Relaxed structures from a DFT study of CH3NCH2 adsorbed on Al-terminated RuAl(100)

They can include metastable forms and reference structures, such as a clean host or a free molecule. Learned potentials proposed many of the starting structures, and made any amorphous part.

A slab (Al48C2H5NRu36), relaxed in rev-vdW-DF2 with the first 48 atoms held:
92
Lattice="10.7907 0 0 -4.1503 9.9606 0 0 0 25" pbc="T T F"
Al 0 0 6
Al 4.15 0.83 6
Al 8.3 1.66 6
Al 1.66 2.49 6
Al 5.81 3.32 6
Al -0.83 4.15 6
Al 3.32 4.98 6
Al 7.471 5.81 6
Al 0.83 6.64 6
Al 4.98 7.471 6
Al -1.66 8.3 6
Al 2.49 9.131 6
Ru 2.075 0.415 7.496
Ru 6.225 1.245 7.496
Ru -0.415 2.075 7.496
Ru 3.735 2.905 7.496
Ru 7.886 3.735 7.496
Ru 1.245 4.565 7.496
Ru 5.395 5.395 7.496
Ru -1.245 6.225 7.496
Ru 2.905 7.056 7.496
Ru 7.055 7.886 7.496
Ru 0.415 8.716 7.496
Ru 4.565 9.546 7.496
Al 0 0 8.993
Al 4.15 0.83 8.993
Al 8.3 1.66 8.993
Al 1.66 2.49 8.993
Al 5.81 3.32 8.993
Al -0.83 4.15 8.993
Al 3.32 4.98 8.993
Al 7.471 5.81 8.993
Al 0.83 6.64 8.993
Al 4.98 7.471 8.993
Al -1.66 8.3 8.993
Al 2.49 9.131 8.993
Ru 2.075 0.415 10.489
Ru 6.225 1.245 10.489
Ru -0.415 2.075 10.489
Ru 3.735 2.905 10.489
Ru 7.886 3.735 10.489
Ru 1.245 4.565 10.489
Ru 5.395 5.395 10.489
Ru -1.245 6.225 10.489
Ru 2.905 7.056 10.489
Ru 7.055 7.886 10.489
Ru 0.415 8.716 10.489
Ru 4.565 9.546 10.489
Al 0.008 0.013 11.979
Al 4.141 0.828 11.976
Al 8.3 1.666 11.97
Al 1.66 2.49 11.972
Al 5.809 3.333 11.976
Al -0.829 4.141 11.976
Al 3.325 4.987 11.977
Al 7.471 5.801 11.972
Al 0.843 6.644 11.976
Al 4.969 7.453 11.981
Al -1.654 8.302 11.969
Al 2.481 9.127 11.972
Ru 2.048 0.41 13.546
Ru 6.217 1.253 13.53
Ru -0.409 2.048 13.546
Ru 3.734 2.909 13.528
Ru 7.887 3.729 13.533
Ru 1.249 4.565 13.528
Ru -1.234 6.221 13.53
Ru 7.035 7.897 13.471
Ru 0.409 8.715 13.533
Ru 4.584 9.531 13.472
Ru 5.394 5.427 13.559
Ru 2.935 7.066 13.559
Al 4.129 0.824 14.793
Al 8.311 1.618 14.781
Al 1.658 2.487 14.802
Al 5.81 3.342 14.795
Al -0.827 4.128 14.793
Al 3.325 4.987 14.809
Al 7.471 5.84 14.777
Al 0.85 6.648 14.795
Al -1.703 8.294 14.781
Al 2.518 9.143 14.778
Al 5.008 7.51 15.049
Al 6.613 9.917 15.006
N 6.276 9.403 16.747
C 5.467 8.194 16.912
H 6.026 7.431 17.506
H 4.55 8.418 17.508
H 0.658 0.969 17.775
C 0.057 0.066 17.979
H 9.983 0.368 18.607
H -3.478 9.341 18.6

A slab (Al48C2H5NRu36), relaxed in rev-vdW-DF2 with the first 48 atoms held:
92
Lattice="10.7907 0 0 -4.1503 9.9606 0 0 0 25" pbc="T T F"
Al 0 0 6
Al 4.15 0.83 6
Al 8.3 1.66 6
Al 1.66 2.49 6
Al 5.81 3.32 6
Al -0.83 4.15 6
Al 3.32 4.98 6
Al 7.471 5.81 6
Al 0.83 6.64 6
Al 4.98 7.471 6
Al -1.66 8.3 6
Al 2.49 9.131 6
Ru 2.075 0.415 7.496
Ru 6.225 1.245 7.496
Ru -0.415 2.075 7.496
Ru 3.735 2.905 7.496
Ru 7.886 3.735 7.496
Ru 1.245 4.565 7.496
Ru 5.395 5.395 7.496
Ru -1.245 6.225 7.496
Ru 2.905 7.056 7.496
Ru 7.055 7.886 7.496
Ru 0.415 8.716 7.496
Ru 4.565 9.546 7.496
Al 0 0 8.993
Al 4.15 0.83 8.993
Al 8.3 1.66 8.993
Al 1.66 2.49 8.993
Al 5.81 3.32 8.993
Al -0.83 4.15 8.993
Al 3.32 4.98 8.993
Al 7.471 5.81 8.993
Al 0.83 6.64 8.993
Al 4.98 7.471 8.993
Al -1.66 8.3 8.993
Al 2.49 9.131 8.993
Ru 2.075 0.415 10.489
Ru 6.225 1.245 10.489
Ru -0.415 2.075 10.489
Ru 3.735 2.905 10.489
Ru 7.886 3.735 10.489
Ru 1.245 4.565 10.489
Ru 5.395 5.395 10.489
Ru -1.245 6.225 10.489
Ru 2.905 7.056 10.489
Ru 7.055 7.886 10.489
Ru 0.415 8.716 10.489
Ru 4.565 9.546 10.489
Al -0.887 4.138 11.947
Al 0.012 0.007 11.989
Al 4.148 0.79 11.989
Al 8.317 1.656 11.975
Al 1.663 2.437 11.97
Al 5.813 3.32 11.963
Al 3.372 4.993 11.967
Al 7.468 5.817 11.977
Al 0.817 6.707 11.971
Al 4.977 7.464 11.98
Al -1.658 8.332 11.999
Al 2.481 9.119 11.985
Ru 1.228 4.58 13.296
Ru 6.233 1.231 13.527
Ru 3.728 2.896 13.475
Ru 7.868 3.726 13.51
Ru -1.222 6.237 13.534
Ru 2.882 7.011 13.55
Ru 7.055 7.889 13.539
Ru 4.572 9.544 13.532
Ru 2.072 0.47 13.619
Ru -0.371 2.099 13.596
Ru 5.392 5.387 13.562
Ru 0.421 8.672 13.615
Al -0.837 4.176 14.734
Al 4.165 0.845 14.807
Al 8.309 1.67 14.791
Al 5.786 3.303 14.783
Al 7.489 5.804 14.787
Al 4.955 7.457 14.797
Al -1.665 8.307 14.824
Al 2.503 9.095 14.806
Al 6.638 9.959 14.828
Al 3.284 4.924 14.874
Al 1.699 2.749 14.952
Al 0.864 6.483 15.021
N 2.243 4.243 16.408
C 1.269 5.352 16.739
H 0.356 4.919 17.207
H 3.607 2.923 17.352
H 1.736 5.98 17.526
C 2.876 3.706 17.623
H 3.408 4.495 18.186
H 2.124 3.26 18.299

A slab (Al48C2H5NRu36), relaxed in rev-vdW-DF2 with the first 48 atoms held:
92
Lattice="10.7907 0 0 -4.1503 9.9606 0 0 0 25" pbc="T T F"
Al 0 0 6
Al 4.15 0.83 6
Al 8.3 1.66 6
Al 1.66 2.49 6
Al 5.81 3.32 6
Al -0.83 4.15 6
Al 3.32 4.98 6
Al 7.471 5.81 6
Al 0.83 6.64 6
Al 4.98 7.471 6
Al -1.66 8.3 6
Al 2.49 9.131 6
Ru 2.075 0.415 7.496
Ru 6.225 1.245 7.496
Ru -0.415 2.075 7.496
Ru 3.735 2.905 7.496
Ru 7.886 3.735 7.496
Ru 1.245 4.565 7.496
Ru 5.395 5.395 7.496
Ru -1.245 6.225 7.496
Ru 2.905 7.056 7.496
Ru 7.055 7.886 7.496
Ru 0.415 8.716 7.496
Ru 4.565 9.546 7.496
Al 0 0 8.993
Al 4.15 0.83 8.993
Al 8.3 1.66 8.993
Al 1.66 2.49 8.993
Al 5.81 3.32 8.993
Al -0.83 4.15 8.993
Al 3.32 4.98 8.993
Al 7.471 5.81 8.993
Al 0.83 6.64 8.993
Al 4.98 7.471 8.993
Al -1.66 8.3 8.993
Al 2.49 9.131 8.993
Ru 2.075 0.415 10.489
Ru 6.225 1.245 10.489
Ru -0.415 2.075 10.489
Ru 3.735 2.905 10.489
Ru 7.886 3.735 10.489
Ru 1.245 4.565 10.489
Ru 5.395 5.395 10.489
Ru -1.245 6.225 10.489
Ru 2.905 7.056 10.489
Ru 7.055 7.886 10.489
Ru 0.415 8.716 10.489
Ru 4.565 9.546 10.489
Al 4.163 0.834 11.976
Al 8.289 1.642 11.98
Al 1.666 2.492 11.97
Al 5.801 3.317 11.972
Al -0.822 4.163 11.979
Al 3.311 4.978 11.976
Al 7.47 5.816 11.97
Al 0.83 6.64 11.972
Al 4.979 7.484 11.976
Al -1.659 8.291 11.976
Al 2.495 9.137 11.977
Al 6.641 9.951 11.972
Ru 2.086 0.41 13.53
Ru -0.436 2.087 13.471
Ru 3.729 2.905 13.533
Ru 7.904 3.721 13.471
Ru 1.218 4.561 13.546
Ru 5.387 5.404 13.53
Ru -1.239 6.199 13.546
Ru 2.904 7.059 13.528
Ru 7.057 7.88 13.533
Ru 0.419 8.716 13.528
Ru 6.255 1.256 13.559
Ru 4.564 9.577 13.559
Al 0.001 0.03 14.777
Al 4.17 0.838 14.795
Al 1.617 2.484 14.781
Al 5.838 3.332 14.778
Al 3.299 4.974 14.793
Al 7.481 5.768 14.781
Al 0.828 6.638 14.802
Al 4.98 7.492 14.795
Al -1.657 8.278 14.793
Al 2.495 9.138 14.809
Al 8.327 1.7 15.049
Al -0.859 4.108 15.006
N -1.197 3.595 16.747
C 8.787 2.384 16.913
H 9.347 1.623 17.505
H 7.87 2.607 17.509
H -0.178 5.124 17.774
C -0.777 4.22 17.979
H -0.161 3.536 18.6
H -1.643 4.521 18.606

A slab (Al48C2H5NRu36), relaxed in rev-vdW-DF2 with the first 48 atoms held:
92
Lattice="10.7907 0 0 -4.1503 9.9606 0 0 0 25" pbc="T T F"
Al 0 0 6
Al 4.15 0.83 6
Al 8.3 1.66 6
Al 1.66 2.49 6
Al 5.81 3.32 6
Al -0.83 4.15 6
Al 3.32 4.98 6
Al 7.471 5.81 6
Al 0.83 6.64 6
Al 4.98 7.471 6
Al -1.66 8.3 6
Al 2.49 9.131 6
Ru 2.075 0.415 7.496
Ru 6.225 1.245 7.496
Ru -0.415 2.075 7.496
Ru 3.735 2.905 7.496
Ru 7.886 3.735 7.496
Ru 1.245 4.565 7.496
Ru 5.395 5.395 7.496
Ru -1.245 6.225 7.496
Ru 2.905 7.056 7.496
Ru 7.055 7.886 7.496
Ru 0.415 8.716 7.496
Ru 4.565 9.546 7.496
Al 0 0 8.993
Al 4.15 0.83 8.993
Al 8.3 1.66 8.993
Al 1.66 2.49 8.993
Al 5.81 3.32 8.993
Al -0.83 4.15 8.993
Al 3.32 4.98 8.993
Al 7.471 5.81 8.993
Al 0.83 6.64 8.993
Al 4.98 7.471 8.993
Al -1.66 8.3 8.993
Al 2.49 9.131 8.993
Ru 2.075 0.415 10.489
Ru 6.225 1.245 10.489
Ru -0.415 2.075 10.489
Ru 3.735 2.905 10.489
Ru 7.886 3.735 10.489
Ru 1.245 4.565 10.489
Ru 5.395 5.395 10.489
Ru -1.245 6.225 10.489
Ru 2.905 7.056 10.489
Ru 7.055 7.886 10.489
Ru 0.415 8.716 10.489
Ru 4.565 9.546 10.489
Al 0.011 0.002 11.969
Al 4.151 0.831 11.987
Al 8.289 1.658 11.969
Al 1.664 2.488 11.97
Al 5.805 3.313 11.972
Al -0.83 4.15 11.963
Al 3.322 4.968 11.969
Al 7.472 5.81 11.963
Al 0.828 6.652 11.968
Al 4.98 7.472 11.962
Al -1.656 8.306 11.971
Al 2.486 9.134 11.969
Ru 2.092 0.42 13.544
Ru 6.208 1.24 13.549
Ru -0.425 2.075 13.523
Ru 7.888 3.737 13.526
Ru 1.241 4.572 13.519
Ru 5.398 5.399 13.517
Ru -1.247 6.224 13.523
Ru 2.909 7.048 13.522
Ru 7.053 7.882 13.524
Ru 4.576 9.546 13.522
Ru 3.735 2.885 13.559
Ru 0.414 8.735 13.551
Al 0.018 0.003 14.787
Al 8.283 1.654 14.787
Al 1.641 2.494 14.781
Al 5.814 3.328 14.783
Al -0.828 4.151 14.791
Al 3.324 4.97 14.781
Al 7.471 5.81 14.791
Al 0.827 6.653 14.782
Al 4.979 7.471 14.791
Al -1.664 8.301 14.783
Al 2.504 9.125 14.774
Al 4.153 0.83 14.974
N 4.165 0.877 17.01
H 3.359 2.77 17.147
H 0.008 8.781 17.464
H 1.6 9.555 17.525
C 3.723 1.892 17.687
C 0.533 9.699 17.766
H 3.717 1.888 18.783
H 0.425 9.854 18.85

A slab (Al48C2H5NRu36), relaxed in rev-vdW-DF2 with the first 48 atoms held:
92
Lattice="10.7907 0 0 -4.1503 9.9606 0 0 0 25" pbc="T T F"
Al 0 0 6
Al 4.15 0.83 6
Al 8.3 1.66 6
Al 1.66 2.49 6
Al 5.81 3.32 6
Al -0.83 4.15 6
Al 3.32 4.98 6
Al 7.471 5.81 6
Al 0.83 6.64 6
Al 4.98 7.471 6
Al -1.66 8.3 6
Al 2.49 9.131 6
Ru 2.075 0.415 7.496
Ru 6.225 1.245 7.496
Ru -0.415 2.075 7.496
Ru 3.735 2.905 7.496
Ru 7.886 3.735 7.496
Ru 1.245 4.565 7.496
Ru 5.395 5.395 7.496
Ru -1.245 6.225 7.496
Ru 2.905 7.056 7.496
Ru 7.055 7.886 7.496
Ru 0.415 8.716 7.496
Ru 4.565 9.546 7.496
Al 0 0 8.993
Al 4.15 0.83 8.993
Al 8.3 1.66 8.993
Al 1.66 2.49 8.993
Al 5.81 3.32 8.993
Al -0.83 4.15 8.993
Al 3.32 4.98 8.993
Al 7.471 5.81 8.993
Al 0.83 6.64 8.993
Al 4.98 7.471 8.993
Al -1.66 8.3 8.993
Al 2.49 9.131 8.993
Ru 2.075 0.415 10.489
Ru 6.225 1.245 10.489
Ru -0.415 2.075 10.489
Ru 3.735 2.905 10.489
Ru 7.886 3.735 10.489
Ru 1.245 4.565 10.489
Ru 5.395 5.395 10.489
Ru -1.245 6.225 10.489
Ru 2.905 7.056 10.489
Ru 7.055 7.886 10.489
Ru 0.415 8.716 10.489
Ru 4.565 9.546 10.489
Al 10.775 0.007 11.971
Al 4.147 0.837 11.965
Al 8.292 1.645 11.986
Al 1.664 2.494 11.979
Al 5.799 3.306 11.986
Al -0.803 4.145 11.954
Al 3.333 4.969 11.97
Al 7.455 5.833 11.954
Al 0.835 6.634 11.954
Al 4.983 7.476 11.979
Al -1.668 8.302 11.954
Al 2.497 9.13 11.965
Ru 7.899 3.755 13.427
Ru 2.048 0.413 13.505
Ru 1.254 4.568 13.527
Ru -1.242 6.23 13.497
Ru 2.913 7.03 13.505
Ru 7.054 7.895 13.527
Ru 0.405 8.7 13.509
Ru 6.195 1.199 13.572
Ru -0.426 2.084 13.565
Ru 3.774 2.906 13.579
Ru 5.407 5.389 13.565
Ru 4.551 9.582 13.579
Al 10.779 0.002 14.811
Al 4.078 0.8 14.757
Al 1.674 2.495 14.786
Al -0.846 4.171 14.773
Al 3.326 4.97 14.811
Al 7.496 5.804 14.773
Al 0.83 6.639 14.783
Al 4.979 7.485 14.786
Al -1.661 8.3 14.783
Al 2.489 9.052 14.757
Al 8.276 1.777 14.884
Al 5.927 3.343 14.883
C 6.052 0.987 16.007
N 6.844 2.176 16.299
H 6.489 0.088 16.558
H 5.053 1.044 16.557
C 7.033 2.467 17.725
H 7.643 3.379 17.828
H 7.553 1.637 18.237
H 6.065 2.635 18.231
